Relaxed structures from a DFT study of CH3CHC adsorbed on N/Ti-terminated TiN(100)

They can include metastable forms and reference structures, such as a clean host or a free molecule. Learned potentials proposed many of the starting structures, and made any amorphous part.

A slab (C3H4N48Ti48), relaxed in rev-vdW-DF2 with the first 48 atoms held:
103
Lattice="10.7848 0 0 -4.148 9.9552 0 0 0 25" pbc="T T F"
N 0.01 0 6
Ti 2.084 0.415 6
N 4.158 0.83 6
Ti 6.232 1.244 6
N 8.306 1.659 6
Ti -0.405 2.074 6
N 1.669 2.489 6
Ti 3.743 2.904 6
N 5.817 3.318 6
Ti 7.891 3.733 6
N -0.82 4.148 6
Ti 1.254 4.563 6
N 3.328 4.978 6
Ti 5.402 5.392 6
N 7.476 5.807 6
Ti -1.234 6.222 6
N 0.84 6.637 6
Ti 2.914 7.052 6
N 4.988 7.466 6
Ti 7.062 7.881 6
N -1.649 8.296 6
Ti 0.425 8.711 6
N 2.499 9.126 6
Ti 4.573 9.54 6
Ti 0.01 0 8.115
N 2.084 0.415 8.115
Ti 4.158 0.83 8.115
N 6.232 1.244 8.115
Ti 8.306 1.659 8.115
N -0.405 2.074 8.115
Ti 1.669 2.489 8.115
N 3.743 2.904 8.115
Ti 5.817 3.318 8.115
N 7.891 3.733 8.115
Ti -0.82 4.148 8.115
N 1.254 4.563 8.115
Ti 3.328 4.978 8.115
N 5.402 5.392 8.115
Ti 7.476 5.807 8.115
N -1.234 6.222 8.115
Ti 0.84 6.637 8.115
N 2.914 7.052 8.115
Ti 4.988 7.466 8.115
N 7.062 7.881 8.115
Ti -1.649 8.296 8.115
N 0.425 8.711 8.115
Ti 2.499 9.126 8.115
N 4.573 9.54 8.115
Ti 2.083 0.428 10.231
N 4.159 0.833 10.244
Ti 6.227 1.249 10.226
N 8.307 1.655 10.235
Ti -0.408 2.075 10.2
Ti 3.736 2.908 10.236
N 5.815 3.316 10.237
Ti 7.884 3.728 10.22
N -0.819 4.151 10.239
Ti 1.276 4.549 10.23
Ti 5.384 5.385 10.235
N 7.475 5.807 10.236
Ti -1.233 6.226 10.207
N 0.838 6.636 10.239
Ti 2.913 7.038 10.221
N 4.987 7.466 10.242
Ti 7.063 7.88 10.209
N -1.65 8.297 10.235
Ti 0.424 8.721 10.218
N 2.502 9.122 10.237
Ti 4.576 9.539 10.214
N -4.139 9.953 10.241
N 1.669 2.489 10.265
N 3.329 4.977 10.257
Ti 4.186 0.732 12.234
Ti 8.318 1.643 12.227
Ti 5.93 3.332 12.223
Ti -0.836 4.165 12.226
Ti 7.481 5.82 12.227
Ti 0.819 6.65 12.229
Ti 5.001 7.468 12.234
Ti -1.662 8.287 12.227
Ti 2.519 9.112 12.23
Ti 6.642 9.935 12.233
Ti 1.574 2.46 12.327
N 1.213 4.594 12.324
Ti 3.298 5.073 12.307
N 2.087 0.403 12.385
N 6.241 1.24 12.386
N -0.408 2.067 12.394
N 7.909 3.735 12.397
N 5.418 5.389 12.384
N -1.241 6.226 12.377
N 2.912 7.061 12.404
N 7.06 7.879 12.384
N 0.425 8.703 12.395
N 4.576 9.536 12.382
N 3.819 2.886 12.474
C 3.079 3.137 13.637
C 3.494 3.991 14.632
H 4.553 4.288 14.702
H 1.563 4.125 15.563
C 2.614 4.351 15.793
H 2.693 5.42 16.047
H 2.889 3.787 16.702

A slab (C3H4N48Ti48), relaxed in rev-vdW-DF2 with the first 48 atoms held:
103
Lattice="10.7848 0 0 -4.148 9.9552 0 0 0 25" pbc="T T F"
N 0.01 0 6
Ti 2.084 0.415 6
N 4.158 0.83 6
Ti 6.232 1.244 6
N 8.306 1.659 6
Ti -0.405 2.074 6
N 1.669 2.489 6
Ti 3.743 2.904 6
N 5.817 3.318 6
Ti 7.891 3.733 6
N -0.82 4.148 6
Ti 1.254 4.563 6
N 3.328 4.978 6
Ti 5.402 5.392 6
N 7.476 5.807 6
Ti -1.234 6.222 6
N 0.84 6.637 6
Ti 2.914 7.052 6
N 4.988 7.466 6
Ti 7.062 7.881 6
N -1.649 8.296 6
Ti 0.425 8.711 6
N 2.499 9.126 6
Ti 4.573 9.54 6
Ti 0.01 0 8.115
N 2.084 0.415 8.115
Ti 4.158 0.83 8.115
N 6.232 1.244 8.115
Ti 8.306 1.659 8.115
N -0.405 2.074 8.115
Ti 1.669 2.489 8.115
N 3.743 2.904 8.115
Ti 5.817 3.318 8.115
N 7.891 3.733 8.115
Ti -0.82 4.148 8.115
N 1.254 4.563 8.115
Ti 3.328 4.978 8.115
N 5.402 5.392 8.115
Ti 7.476 5.807 8.115
N -1.234 6.222 8.115
Ti 0.84 6.637 8.115
N 2.914 7.052 8.115
Ti 4.988 7.466 8.115
N 7.062 7.881 8.115
Ti -1.649 8.296 8.115
N 0.425 8.711 8.115
Ti 2.499 9.126 8.115
N 4.573 9.54 8.115
Ti 2.084 0.4 10.222
N 4.158 0.828 10.242
Ti 6.233 1.244 10.21
N 8.305 1.661 10.236
Ti -0.405 2.081 10.216
N 1.674 2.485 10.237
Ti 3.746 2.904 10.213
N 5.816 3.318 10.241
Ti 7.89 3.748 10.232
N -0.818 4.149 10.242
Ti 1.251 4.572 10.232
N 3.33 4.975 10.237
Ti 5.399 5.393 10.199
Ti -1.24 6.224 10.241
N 0.835 6.634 10.234
Ti 2.901 7.046 10.225
N 4.986 7.469 10.238
Ti 7.08 7.868 10.225
Ti 0.41 8.7 10.236
N 2.497 9.126 10.236
Ti 4.572 9.543 10.207
N -4.14 9.953 10.238
N 7.477 5.809 10.266
N -1.649 8.294 10.26
Ti 10.775 0.01 12.228
Ti 4.17 0.832 12.232
Ti 8.292 1.648 12.227
Ti 1.691 2.472 12.229
Ti 5.817 3.303 12.234
Ti -0.793 4.043 12.23
Ti 3.341 4.96 12.229
Ti 0.95 6.657 12.234
Ti 4.967 7.483 12.226
Ti 2.504 9.142 12.227
Ti 7.383 5.806 12.328
N 7.02 7.913 12.326
Ti -1.679 8.381 12.3
N 2.083 0.42 12.401
N 6.23 1.244 12.385
N -0.404 2.062 12.395
N 3.748 2.9 12.383
N 7.895 3.723 12.383
N 1.266 4.55 12.384
N 5.401 5.389 12.394
N 2.935 7.056 12.4
N 0.429 8.71 12.377
N 4.565 9.545 12.377
N -1.152 6.186 12.452
C -1.868 6.411 13.64
H 0.743 6.34 14.514
C -1.328 6.993 14.757
H 0.585 8.079 14.931
C 0.143 7.082 15.087
H -2.018 7.224 15.574
H 0.314 6.811 16.142
